Relaxed point defects in GaTi3O12Tl9 (P1)

Each is one defect in a periodic cell, named by the atoms that it adds and removes. Nearby atoms may have rearranged, and its site needn't be the most stable one. Unless it was free, the lattice is the bulk crystal's, which may come from another functional.

O in place of one Ga atom (Ga3O49Ti12Tl36, charge +1), loosely relaxed in r2SCAN:
100
Lattice="0.0466 7.6633 -9.9475 -0.0464 7.6647 9.9486 12.814 0.0003 0.0069" pbc="T T T"
Ga 1.136 7.66 -9.792
O 2.225 7.74 -8.249
Tl 10.966 7.623 -7.143
Tl 4.785 7.837 -7.055
Tl 1.168 9.514 -6.912
Tl 1.628 5.762 -6.762
O 8.572 7.661 -6.816
O 4.208 5.624 -6.157
O 7.279 5.634 -5.392
O 3.043 8.711 -5.35
Ti 7.778 7.713 -5.152
O 7.648 9.579 -5.02
Ti 5.363 5.64 -4.775
O 3.85 9.698 -4.781
O 5.886 7.517 -4.697
O 5.897 11.66 -4.627
O 5.881 3.797 -4.513
O 8.91 3.827 -3.733
O 8.891 7.44 -3.735
O 8.912 11.694 -3.733
O 3.831 9.616 -3.386
Tl 11.303 7.561 -3.3
Tl 11.357 11.58 -3.33
Tl 11.382 3.86 -3.249
O 4.43 5.74 -3.16
Tl 1.978 5.814 -3.044
Tl 1.386 9.449 -2.78
Tl 5.346 7.861 -2.413
Tl 8.336 9.597 -2.264
Tl 8.367 1.909 -2.156
Tl 5.322 11.447 -2.2
Tl 8.267 5.718 -2.143
Tl 8.35 13.492 -2.142
Tl 5.37 3.753 -1.966
O 10.718 1.896 -1.811
O 10.715 9.554 -1.848
O 10.713 13.468 -1.785
O 10.57 5.753 -1.706
O 2.311 7.568 -1.274
O 2.297 11.567 -1.254
O 2.293 3.945 -1.2
O 12.014 11.495 -0.26
Ti 11.526 1.929 -0.171
O 11.988 3.854 -0.243
O 12.045 7.643 -0.237
Ti 11.564 9.576 -0.23
Ti 11.538 13.407 -0.159
Ti 11.499 5.749 -0.119
Tl 3.747 5.838 -0.008
Tl 3.622 9.454 -0.032
O 0.734 9.593 0.136
Tl 3.698 13.563 0.115
Tl 3.628 1.82 0.236
O 0.684 1.964 0.226
Ti 1.14 3.866 0.183
Ga 1.118 7.629 0.182
Ti 1.17 11.51 0.151
O 0.691 13.388 0.3
O 0.65 5.724 0.427
O 10.371 1.944 1.198
O 10.476 9.573 1.192
O 10.4 13.376 1.222
O 10.392 5.757 1.282
Tl 7.891 1.915 1.621
O 2.325 7.707 1.644
Tl 8.03 9.613 1.631
O 2.257 11.45 1.639
O 2.21 3.766 1.694
Tl 7.926 5.8 1.735
Tl 7.903 13.358 1.717
Tl 4.893 11.402 2.34
Tl 4.963 7.746 2.405
Tl 11.087 7.715 2.827
Tl 11.111 11.478 2.808
Tl 4.763 3.668 2.871
Tl 10.899 3.823 2.867
O 8.501 3.851 3.138
Tl 1.592 5.83 3.151
O 8.718 7.744 3.15
O 8.761 11.423 3.21
Tl 1.737 9.533 3.265
O 4.145 9.558 3.714
O 4.198 5.847 3.787
O 7.264 5.872 4.586
O 7.167 9.594 4.566
Ti 7.795 7.722 4.743
Ti 7.723 3.794 4.829
Ti 7.791 11.464 4.76
Ti 5.335 5.848 5.197
Ga 5.266 9.587 5.194
O 5.851 7.711 5.433
O 8.913 7.749 6.148
Tl 11.376 7.669 6.633
O 4.357 5.818 6.779
O 4.32 9.587 6.825
Tl 1.907 5.824 6.979
Tl 1.94 9.55 7.012
Tl 5.343 7.749 7.973
O 2.298 7.655 8.712
O 11.968 7.674 9.792

O in place of one Ga atom (Ga3O49Ti12Tl36, charge -1), loosely relaxed in r2SCAN:
100
Lattice="0.0466 7.6633 -9.9475 -0.0464 7.6647 9.9486 12.814 0.0003 0.0069" pbc="T T T"
Ga 1.126 7.644 -9.692
O 2.185 7.741 -8.129
Tl 10.869 7.583 -7.265
O 8.46 7.624 -6.93
Tl 4.764 7.943 -6.757
Tl 1.559 5.806 -6.666
Tl 1.035 9.55 -6.724
O 4.175 5.687 -5.963
O 7.283 5.617 -5.411
O 3.024 10.292 -5.424
Ti 7.794 7.687 -5.202
O 7.627 9.56 -5.139
O 3.478 9.103 -4.753
Ti 5.397 5.629 -4.639
O 5.914 11.646 -4.612
O 5.967 7.479 -4.528
O 5.928 3.788 -4.435
O 9.032 3.766 -3.934
O 9.026 7.466 -3.899
O 8.974 11.669 -3.898
Tl 11.462 7.595 -3.488
Tl 11.446 11.558 -3.475
Tl 11.518 3.814 -3.425
O 3.876 9.439 -3.376
O 4.504 5.697 -3.009
Tl 2.057 5.804 -2.886
Tl 1.519 9.528 -2.72
Tl 8.432 9.58 -2.386
Tl 8.455 1.907 -2.311
Tl 8.441 5.682 -2.281
Tl 5.295 11.248 -2.297
Tl 8.428 13.451 -2.287
Tl 5.402 7.818 -2.2
O 10.833 9.558 -1.98
O 10.811 1.896 -1.913
O 10.816 5.739 -1.926
O 10.806 13.455 -1.929
Tl 5.474 3.751 -1.766
O 2.336 3.908 -1.08
O 2.359 7.594 -1.128
O 2.33 11.605 -1.101
O 12.06 7.668 -0.261
Ti 11.574 9.587 -0.312
O 12.035 11.502 -0.326
Ti 11.534 1.911 -0.236
O 11.968 3.836 -0.229
Ti 11.527 5.755 -0.239
Ti 11.527 13.399 -0.247
Tl 3.629 9.455 0.075
O 0.669 1.939 0.234
Ti 1.108 3.846 0.249
Tl 3.72 5.806 0.187
Tl 3.73 13.556 0.229
Ga 1.104 7.644 0.272
O 0.712 9.615 0.25
Ti 1.155 11.522 0.263
Tl 3.601 1.781 0.398
O 0.627 5.723 0.4
O 0.627 13.383 0.43
O 10.284 5.788 1.043
O 10.369 9.593 1.014
O 10.279 13.354 1.028
O 10.315 1.904 1.086
Tl 7.818 1.909 1.53
Tl 7.894 9.575 1.494
Tl 7.762 5.796 1.609
Tl 7.772 13.342 1.61
O 2.05 3.776 1.815
O 2.213 7.685 1.798
O 2.199 11.485 1.78
Tl 4.781 11.399 2.529
Tl 10.973 7.691 2.645
Tl 4.809 7.762 2.562
Tl 10.818 3.886 2.691
Tl 10.974 11.466 2.656
Tl 4.614 3.651 3.015
O 8.426 3.842 3.017
O 8.609 7.752 3.037
O 8.618 11.397 3.043
Tl 1.492 5.807 3.305
Tl 1.612 9.539 3.402
O 4.064 9.569 3.93
O 4.096 5.881 3.979
O 7.226 5.862 4.532
O 7.135 9.573 4.553
Ti 7.71 3.775 4.725
Ti 7.776 7.701 4.674
Ti 7.78 11.442 4.677
Ti 5.337 5.84 5.284
Ga 5.286 9.577 5.327
O 5.884 7.692 5.519
O 8.978 7.708 6.014
Tl 11.46 7.671 6.506
O 4.463 5.778 6.923
O 4.451 9.568 7.01
Tl 2.007 5.804 7.063
Tl 2.06 9.528 7.139
Tl 5.476 7.715 8.122
O 2.331 7.59 8.847
O 11.974 7.653 9.741

O in place of one Ga atom (Ga3O49Ti12Tl36, charge -3), loosely relaxed in r2SCAN:
100
Lattice="0.0466 7.6633 -9.9475 -0.0464 7.6647 9.9486 12.814 0.0003 0.0069" pbc="T T T"
O 2.532 7.614 -7.95
Tl 4.845 7.676 -7.413
Tl 11.033 7.676 -7.232
O 8.597 7.703 -6.867
Tl 1.421 5.853 -6.725
Tl 1.576 9.452 -6.61
O 4.103 9.547 -6.035
O 4.05 5.774 -5.857
O 7.263 5.769 -5.306
Ti 7.763 7.669 -5.243
O 7.227 9.568 -5.237
O 5.857 11.502 -4.651
O 5.863 3.894 -4.629
Ti 5.306 5.748 -4.607
Ga 5.32 9.586 -4.647
O 5.858 7.638 -4.467
O 9.005 3.834 -3.962
O 8.952 7.657 -3.902
O 8.997 11.51 -3.946
Tl 11.57 3.87 -3.286
Tl 11.484 7.66 -3.317
Tl 11.565 11.468 -3.283
O 4.492 5.695 -2.951
Tl 2.107 9.452 -2.988
Tl 2.022 5.909 -2.938
O 4.544 9.636 -2.938
Tl 8.354 5.708 -2.368
Tl 8.354 9.622 -2.374
Tl 8.611 1.859 -2.323
Tl 8.622 13.481 -2.3
O 10.993 1.954 -1.853
O 10.628 5.768 -1.907
Tl 5.577 7.715 -1.868
O 10.638 9.551 -1.932
O 10.994 13.389 -1.851
Tl 5.505 3.743 -1.679
Tl 5.487 11.534 -1.71
O 2.266 7.694 -1.091
O 2.06 4.257 -1.018
O 2.039 11.062 -1.029
O 12.043 7.661 -0.56
O 11.885 11.334 -0.253
O 11.893 3.993 -0.231
Ti 11.384 5.824 -0.216
Ti 11.379 9.5 -0.233
Ti 11.608 1.879 -0.089
Ti 11.615 13.46 -0.086
Tl 2.796 1.498 0.081
Tl 3.618 9.46 0.143
Tl 2.91 13.693 0.092
Tl 3.664 5.872 0.155
Ga 1.018 7.669 0.318
Ti 0.98 4.066 0.401
Ti 0.959 11.25 0.394
O 0.554 2.19 0.595
O 0.552 13.127 0.611
O 0.375 5.891 0.742
O 0.354 9.438 0.748
O 10.138 9.416 1.05
O 10.161 5.911 1.085
O 10.346 2.047 1.206
O 10.359 13.288 1.213
Tl 7.875 1.898 1.513
Tl 7.729 5.754 1.53
Tl 7.726 9.581 1.518
Tl 7.868 13.446 1.537
O 2.304 7.673 1.755
O 2.142 11.283 1.843
O 2.141 4.042 1.86
Tl 4.624 3.683 2.459
Tl 4.622 11.572 2.493
Tl 4.815 7.715 2.599
Tl 10.886 3.933 2.726
Tl 10.882 11.383 2.716
Tl 10.804 7.68 2.84
O 8.464 3.823 3.034
O 8.404 7.692 3.033
O 8.461 11.458 3.028
Tl 1.478 5.894 3.329
Tl 1.561 9.448 3.392
O 4.086 9.62 3.855
O 4.043 5.711 3.959
Ti 7.716 3.826 4.697
O 7.222 5.744 4.658
Ti 7.68 7.671 4.719
O 7.178 9.593 4.706
Ti 7.715 11.512 4.693
Ti 5.291 5.715 5.242
Ga 5.309 9.623 5.245
O 5.755 7.632 5.346
O 8.924 7.666 5.988
Tl 2.091 5.444 6.732
Tl 2.224 9.994 6.721
O 4.505 5.619 6.879
O 4.578 9.696 6.936
Tl 12.118 7.68 6.981
O 2.57 7.714 7.453
Tl 5.193 7.696 8.134
O 1.521 7.573 8.508
O 11.714 7.67 9.896

O in place of one Ga atom (Ga3O49Ti12Tl36, charge -2, atomic moments summing to 0.8 μB), loosely relaxed in r2SCAN:
100
Lattice="0.0466 7.6633 -9.9475 -0.0464 7.6647 9.9486 12.814 0.0003 0.0069" pbc="T T T"
O 2.562 7.575 -7.917
Tl 4.87 7.676 -7.307
Tl 11.029 7.692 -7.212
O 8.606 7.715 -6.828
Tl 1.428 5.829 -6.705
Tl 1.647 9.452 -6.564
O 4.097 9.582 -6.004
O 4.063 5.742 -5.821
O 7.262 5.773 -5.272
Ti 7.754 7.681 -5.21
O 7.192 9.582 -5.226
O 5.876 3.886 -4.574
Ti 5.313 5.744 -4.566
Ga 5.305 9.597 -4.609
O 5.843 11.526 -4.553
O 5.848 7.642 -4.435
O 9.003 3.831 -3.94
O 8.94 7.68 -3.868
O 8.958 11.523 -3.915
Tl 11.526 3.89 -3.348
Tl 11.465 7.675 -3.317
Tl 11.482 11.449 -3.335
Tl 2.273 2.528 -3.232
Tl 2.032 5.983 -2.958
Tl 2.101 9.421 -2.98
O 4.488 5.701 -2.916
O 4.515 9.621 -2.909
Tl 8.545 1.892 -2.325
Tl 8.376 5.718 -2.327
Tl 8.35 9.627 -2.323
Tl 8.546 13.454 -2.271
O 10.908 2.012 -1.895
O 10.673 5.758 -1.903
O 10.647 9.565 -1.909
O 10.9 13.324 -1.87
Tl 5.588 7.722 -1.847
Tl 5.518 3.755 -1.665
Tl 5.458 11.556 -1.749
O 2.097 4.212 -1.117
O 2.272 7.71 -1.104
O 2.062 11.146 -1.097
O 12.033 7.67 -0.499
Ti 11.604 1.871 -0.165
O 11.897 3.96 -0.206
Ti 11.416 5.812 -0.21
Ti 11.399 9.521 -0.219
O 11.887 11.37 -0.243
Ti 11.615 13.467 -0.131
Tl 3.663 5.867 0.135
Tl 3.62 9.498 0.131
Tl 2.893 1.465 0.168
Ti 1.009 4.007 0.306
Ga 1.024 7.678 0.309
Ti 0.972 11.315 0.333
Tl 3.089 13.588 0.264
O 0.614 2.116 0.386
O 0.583 13.187 0.527
O 0.45 5.852 0.654
O 0.413 9.486 0.691
O 10.195 5.901 1.091
O 10.169 9.44 1.073
O 10.393 1.982 1.187
O 10.404 13.358 1.214
Tl 7.898 1.898 1.531
Tl 7.751 9.588 1.537
Tl 7.752 5.748 1.557
Tl 7.891 13.464 1.557
O 2.15 3.947 1.776
O 2.29 7.679 1.757
O 2.164 11.358 1.784
Tl 4.645 3.698 2.467
Tl 4.662 11.547 2.547
Tl 4.792 7.723 2.595
Tl 10.892 3.905 2.712
Tl 10.892 11.418 2.718
Tl 10.814 7.684 2.824
O 8.467 11.478 3.05
O 8.467 3.813 3.066
O 8.422 7.69 3.062
Tl 1.468 5.857 3.263
Tl 1.558 9.479 3.355
O 4.056 5.703 3.942
O 4.092 9.63 3.872
O 7.18 5.75 4.649
Ti 7.69 3.834 4.719
Ti 7.688 7.664 4.739
O 7.178 9.584 4.715
Ti 7.716 11.517 4.713
Ti 5.249 5.73 5.267
Ga 5.311 9.62 5.264
O 5.759 7.634 5.406
O 8.939 7.649 6.01
Tl 1.983 5.258 6.724
O 4.366 5.662 6.878
Tl 11.771 7.651 6.873
O 4.535 9.711 6.945
O 2.472 7.835 7.492
Tl 5.202 7.702 8.086
O 1.691 7.217 8.455
O 11.721 7.669 9.698

O in place of one Ti atom (Ga4O49Ti11Tl36, charge -2), loosely relaxed in r2SCAN:
100
Lattice="0.0466 7.6633 -9.9475 -0.0464 7.6647 9.9486 12.814 0.0003 0.0069" pbc="T T T"
Ga 1.086 7.658 -9.673
O 2.163 7.625 -8.119
Tl 10.875 7.667 -7.266
Tl 4.723 7.596 -7.231
O 8.485 7.522 -6.859
Tl 1.406 5.749 -6.679
Tl 1.552 9.514 -6.564
O 4.004 9.496 -6.026
O 3.871 5.615 -5.802
O 6.982 5.63 -5.437
O 7.024 9.325 -5.335
Ti 7.592 7.514 -5.241
Ga 5.274 9.646 -4.668
O 9.982 10.737 -4.613
O 5.486 11.586 -4.566
Ti 5.132 5.633 -4.53
O 5.698 7.46 -4.418
O 5.78 3.8 -4.318
O 8.882 3.787 -4.021
O 8.788 7.48 -3.882
Tl 11.356 7.638 -3.497
Tl 11.43 3.83 -3.415
Tl 11.943 11.469 -3.296
Tl 2.145 9.456 -2.988
Tl 8.449 9.818 -2.96
O 4.322 5.679 -2.864
O 4.534 9.531 -2.945
Tl 1.918 5.774 -2.802
Tl 8.405 1.931 -2.293
Tl 8.405 5.652 -2.222
O 10.844 9.533 -2.004
O 10.762 13.458 -1.996
O 10.747 1.916 -1.915
O 10.761 5.766 -1.918
Tl 5.616 7.679 -1.925
Tl 5.527 11.502 -1.93
Tl 5.424 3.77 -1.723
O 2.278 11.516 -1.183
O 2.309 3.807 -1.055
O 2.347 7.671 -1.136
O 11.959 11.512 -0.36
O 12 3.839 -0.316
Ti 11.508 9.582 -0.314
Ti 11.481 13.424 -0.308
Ti 11.512 1.933 -0.232
Ti 11.532 5.757 -0.242
O 12.025 7.671 -0.248
Tl 3.627 9.503 0.07
Tl 3.672 13.502 0.09
Tl 3.612 1.781 0.233
Tl 3.657 5.859 0.197
Ga 1.069 7.692 0.247
Ti 1.095 11.514 0.182
Ti 1.108 3.832 0.294
O 0.657 5.732 0.335
O 0.625 9.634 0.27
O 0.593 13.389 0.313
O 0.616 1.942 0.393
O 10.287 9.61 1.006
O 10.273 13.402 1.008
O 10.35 1.944 1.111
O 10.362 5.764 1.089
Tl 7.805 9.604 1.401
Tl 7.778 13.42 1.466
O 2.126 11.503 1.715
O 2.113 3.849 1.827
O 2.139 7.724 1.797
Tl 7.782 5.688 1.904
Tl 7.736 2.097 2.165
Tl 4.633 11.439 2.617
Tl 4.734 3.837 2.723
Tl 11.263 3.822 2.688
Tl 10.855 7.702 2.67
Tl 4.695 7.786 2.655
Tl 10.81 11.494 2.66
O 8.473 7.852 2.995
O 8.428 11.49 2.997
Tl 1.439 5.86 3.322
O 8.975 3.95 3.365
Tl 1.459 9.58 3.355
O 3.891 9.606 4.01
O 3.895 5.96 4.073
O 6.903 6.05 4.347
O 6.927 9.64 4.459
Ti 7.575 7.782 4.621
Ti 7.594 11.464 4.636
O 9.178 4.194 4.789
Ti 5.21 5.762 5.286
Ga 5.117 9.6 5.41
O 5.771 7.776 5.646
O 8.818 7.726 5.955
Tl 11.378 7.708 6.494
Tl 2.03 5.945 6.999
O 4.415 5.863 7.014
Tl 8.414 5.62 7.15
Tl 1.949 9.571 7.103
O 4.304 9.59 7.121
Tl 5.53 7.718 8.075
O 2.282 7.708 8.856
O 11.951 7.674 9.676

O in place of one Ti atom (Ga4O49Ti11Tl36, charge -4), loosely relaxed in r2SCAN:
100
Lattice="0.0466 7.6633 -9.9475 -0.0464 7.6647 9.9486 12.814 0.0003 0.0069" pbc="T T T"
Ga 1.053 7.472 -9.616
O 2.313 7.464 -8.152
Tl 4.71 7.873 -7.503
Tl 10.944 7.581 -7.152
O 8.522 7.708 -6.879
Tl 1.555 5.788 -6.613
Tl 1.552 9.654 -6.641
O 4.116 5.848 -6.048
O 4.1 9.573 -5.995
O 7.257 5.759 -5.341
Ti 7.756 7.674 -5.217
O 7.203 9.59 -5.225
O 5.79 3.869 -4.688
Ti 5.324 5.771 -4.743
Ga 5.31 9.575 -4.61
O 5.878 7.642 -4.536
O 5.843 11.526 -4.461
O 8.945 3.832 -3.98
O 8.976 7.639 -3.909
O 8.933 11.503 -3.902
Tl 11.422 11.508 -3.381
Tl 12.149 3.815 -3.059
O 4.489 5.812 -3.117
Tl 2.07 6.057 -3.144
Tl 11.626 7.692 -3.149
Tl 2.082 9.655 -2.974
O 4.526 9.537 -2.91
O 2.536 3.772 -2.404
Tl 8.623 1.987 -2.311
Tl 8.629 5.664 -2.292
Tl 8.341 9.543 -2.346
Tl 8.341 13.45 -2.341
O 10.622 9.693 -1.914
O 10.613 13.318 -1.886
O 10.993 1.975 -1.842
Tl 5.163 3.82 -1.783
O 10.993 5.675 -1.849
Tl 5.488 7.578 -1.801
Tl 5.52 11.445 -1.786
O 1.424 3.902 -1.402
O 2.151 8.035 -1.132
O 2.134 11.465 -1.016
O 11.959 7.817 -0.452
O 11.951 11.5 -0.362
Ti 11.392 9.625 -0.231
Ti 11.405 13.377 -0.213
Ti 11.623 1.959 -0.073
Ti 11.614 5.697 -0.076
Tl 2.76 2.318 0.115
O 11.72 3.829 0.087
Tl 2.842 5.458 0.13
Tl 3.618 9.437 0.12
Tl 3.668 13.534 0.143
Ga 0.972 7.864 0.318
Ti 1.03 11.487 0.398
O 0.531 1.645 0.675
O 0.517 6.031 0.679
O 0.4 9.682 0.708
O 0.427 13.304 0.701
O 10.171 9.61 1.077
O 10.202 13.393 1.113
O 10.353 1.695 1.192
O 10.346 5.963 1.188
Tl 7.879 1.925 1.519
Tl 7.859 5.731 1.547
Tl 7.745 9.545 1.547
Tl 7.75 13.452 1.561
O 2.267 7.857 1.763
O 2.196 11.485 1.835
O 2.407 3.884 2.085
Tl 4.663 7.534 2.48
Tl 4.735 11.429 2.492
Tl 4.708 3.818 2.591
Tl 10.985 3.824 2.683
Tl 10.887 7.763 2.775
Tl 10.837 11.486 2.772
O 8.442 11.472 3.013
O 8.528 3.794 3.086
O 8.468 7.682 3.062
Tl 1.36 5.714 3.211
Tl 1.587 9.523 3.388
O 4.109 9.485 3.801
O 4.024 5.781 4.117
Ti 7.691 3.83 4.711
O 7.197 5.736 4.652
Ti 7.707 7.654 4.727
O 7.167 9.571 4.659
Ti 7.674 11.495 4.68
Ga 5.297 9.56 5.21
Ti 5.259 5.753 5.382
O 5.838 7.619 5.444
O 8.937 7.677 6.023
Tl 11.587 7.639 6.802
Tl 2.166 9.177 6.75
O 4.531 9.534 6.891
Tl 1.95 5.676 7.03
O 4.421 5.78 7.024
Tl 5.456 7.804 8.181
O 2.141 7.311 8.834
O 11.942 7.514 9.513

O in place of one Ti atom (Ga4O49Ti11Tl36, charge -1, atomic moments summing to 0.8 μB), loosely relaxed in r2SCAN:
100
Lattice="0.0466 7.6633 -9.9475 -0.0464 7.6647 9.9486 12.814 0.0003 0.0069" pbc="T T T"
Ga 1.111 7.651 -9.659
O 2.189 7.625 -8.11
Tl 4.729 7.604 -7.25
Tl 10.899 7.638 -7.269
O 8.491 7.525 -6.862
Tl 1.429 5.747 -6.67
Tl 1.604 9.517 -6.578
O 4.032 9.503 -6.047
O 3.91 5.649 -5.837
O 7.024 5.651 -5.393
O 7.05 9.348 -5.349
Ti 7.612 7.549 -5.222
Ga 5.293 9.653 -4.679
O 9.795 10.824 -4.672
O 5.505 11.586 -4.572
Ti 5.154 5.658 -4.544
O 5.722 7.488 -4.419
O 5.772 3.814 -4.338
O 8.899 3.79 -4
O 8.813 7.538 -3.857
Tl 11.437 3.822 -3.466
Tl 11.389 7.629 -3.484
Tl 11.923 11.479 -3.18
Tl 2.144 9.46 -2.978
O 4.522 9.533 -2.965
O 4.322 5.7 -2.888
Tl 1.919 5.778 -2.808
Tl 8.432 9.706 -2.708
Tl 8.417 1.948 -2.29
Tl 8.413 5.656 -2.228
O 10.801 9.535 -1.993
O 10.774 13.476 -1.984
O 10.777 1.91 -1.924
O 10.781 5.749 -1.933
Tl 5.562 7.667 -1.924
Tl 5.485 11.517 -1.949
Tl 5.417 3.79 -1.733
O 2.269 11.509 -1.168
O 2.317 3.801 -1.088
O 2.347 7.695 -1.132
O 11.973 11.507 -0.408
O 11.99 3.829 -0.267
Ti 11.536 5.756 -0.258
O 12.017 7.673 -0.253
Ti 11.505 9.579 -0.302
Ti 11.498 13.423 -0.289
Ti 11.525 1.911 -0.244
Tl 3.639 9.514 0.079
Tl 3.681 13.49 0.107
Tl 3.625 1.781 0.201
Tl 3.647 5.873 0.207
Ga 1.069 7.695 0.249
Ti 1.103 11.502 0.203
Ti 1.124 3.828 0.268
O 0.66 5.73 0.291
O 0.605 9.631 0.311
O 0.634 1.936 0.361
O 0.591 13.375 0.356
O 10.286 9.624 1.005
O 10.28 13.387 1.012
O 10.345 1.93 1.1
O 10.36 5.741 1.08
Tl 7.799 9.632 1.435
Tl 7.772 13.388 1.486
O 2.149 11.493 1.723
O 2.118 3.855 1.799
Tl 7.715 5.828 1.812
O 2.136 7.701 1.801
Tl 7.74 1.969 2.051
Tl 11.274 3.803 2.544
Tl 4.649 11.441 2.616
Tl 4.756 3.825 2.691
Tl 10.848 7.702 2.66
Tl 4.681 7.797 2.656
Tl 10.809 11.49 2.685
O 8.466 7.861 3.008
O 8.423 11.488 3.018
Tl 1.461 5.849 3.314
O 8.899 3.975 3.355
Tl 1.467 9.574 3.354
O 3.901 5.938 4.037
O 3.9 9.606 4.003
O 6.894 6.044 4.322
O 6.951 9.635 4.515
Ti 7.572 7.763 4.646
O 8.993 4.128 4.704
Ti 7.6 11.467 4.666
Ti 5.205 5.758 5.268
Ga 5.127 9.603 5.403
O 5.757 7.759 5.634
O 8.806 7.679 5.991
Tl 11.388 7.717 6.477
Tl 2.025 5.93 7.029
O 4.391 5.862 6.994
Tl 1.961 9.556 7.084
O 4.318 9.596 7.112
Tl 8.408 5.714 7.376
Tl 5.506 7.713 8.063
O 2.294 7.677 8.86
O 11.969 7.664 9.697

O in place of one Ti atom (Ga4O49Ti11Tl36, charge -3, atomic moments summing to 0.8 μB), loosely relaxed in r2SCAN:
100
Lattice="0.0466 7.6633 -9.9475 -0.0464 7.6647 9.9486 12.814 0.0003 0.0069" pbc="T T T"
Ga 1.052 7.525 -9.705
O 2.303 7.571 -8.239
Tl 4.746 7.867 -7.5
Tl 10.962 7.596 -7.148
O 8.534 7.7 -6.851
Tl 1.554 5.831 -6.68
Tl 1.598 9.664 -6.637
O 4.128 5.843 -6.085
O 4.095 9.565 -5.996
O 7.228 5.752 -5.323
Ti 7.74 7.665 -5.202
O 7.187 9.577 -5.219
Ti 5.282 5.766 -4.734
O 5.778 3.868 -4.626
Ga 5.298 9.57 -4.603
O 5.852 7.629 -4.516
O 5.839 11.519 -4.448
O 8.969 3.852 -3.957
O 8.943 7.632 -3.877
O 8.919 11.483 -3.865
Tl 11.399 11.488 -3.369
Tl 11.527 7.724 -3.172
Tl 11.828 3.859 -3.145
O 4.368 5.812 -3.138
Tl 1.963 6.247 -3.132
Tl 2.085 9.682 -3
O 4.508 9.54 -2.907
O 2.512 3.61 -2.374
Tl 8.55 1.97 -2.31
Tl 8.535 5.681 -2.265
Tl 8.313 9.54 -2.306
Tl 8.349 13.433 -2.305
O 10.921 1.937 -1.874
Tl 5.115 3.816 -1.869
O 10.888 5.731 -1.857
O 10.597 9.703 -1.866
Tl 5.448 7.553 -1.82
Tl 5.517 11.433 -1.775
O 10.631 13.301 -1.85
O 1.679 4.294 -1.475
O 2.148 8 -1.18
O 2.158 11.427 -1.033
O 11.946 7.803 -0.441
O 11.96 11.483 -0.301
Ti 11.395 9.615 -0.199
Ti 11.427 13.366 -0.18
Ti 11.618 1.978 -0.128
O 11.708 3.844 -0.054
Ti 11.602 5.711 -0.1
Tl 3.624 9.403 0.105
Tl 3.65 13.553 0.109
Tl 2.892 2.303 0.209
Tl 2.981 5.555 0.28
Ga 0.969 7.831 0.28
O 0.608 1.745 0.419
Ti 1.053 11.469 0.385
O 0.543 5.984 0.596
O 0.5 13.316 0.617
O 0.439 9.651 0.688
O 10.193 9.597 1.126
O 10.411 1.748 1.217
O 10.382 5.932 1.222
O 10.237 13.365 1.159
Tl 7.922 1.927 1.544
Tl 7.889 5.725 1.578
Tl 7.765 9.544 1.561
Tl 7.776 13.446 1.58
O 2.294 7.768 1.713
O 2.201 11.468 1.834
O 2.463 3.917 2.084
Tl 4.732 7.541 2.51
Tl 4.736 11.434 2.464
Tl 4.777 3.828 2.641
Tl 10.999 3.818 2.695
Tl 10.897 7.747 2.811
Tl 10.839 11.472 2.807
O 8.552 3.786 3.124
O 8.471 7.686 3.091
O 8.438 11.467 3.052
Tl 1.337 5.72 3.2
Tl 1.625 9.479 3.369
O 4.135 9.488 3.78
O 4.035 5.786 4.13
Ti 7.691 3.819 4.735
O 7.207 5.731 4.683
O 7.172 9.578 4.714
Ti 7.676 11.501 4.715
Ti 7.714 7.651 4.754
Ga 5.289 9.557 5.217
Ti 5.266 5.749 5.397
O 5.841 7.617 5.455
O 8.945 7.668 6.053
Tl 11.537 7.601 6.786
Tl 2.142 8.989 6.794
O 4.47 9.494 6.881
Tl 1.969 5.555 6.979
O 4.425 5.772 7.038
Tl 5.471 7.796 8.177
O 2.125 7.316 8.727
O 11.907 7.528 9.579
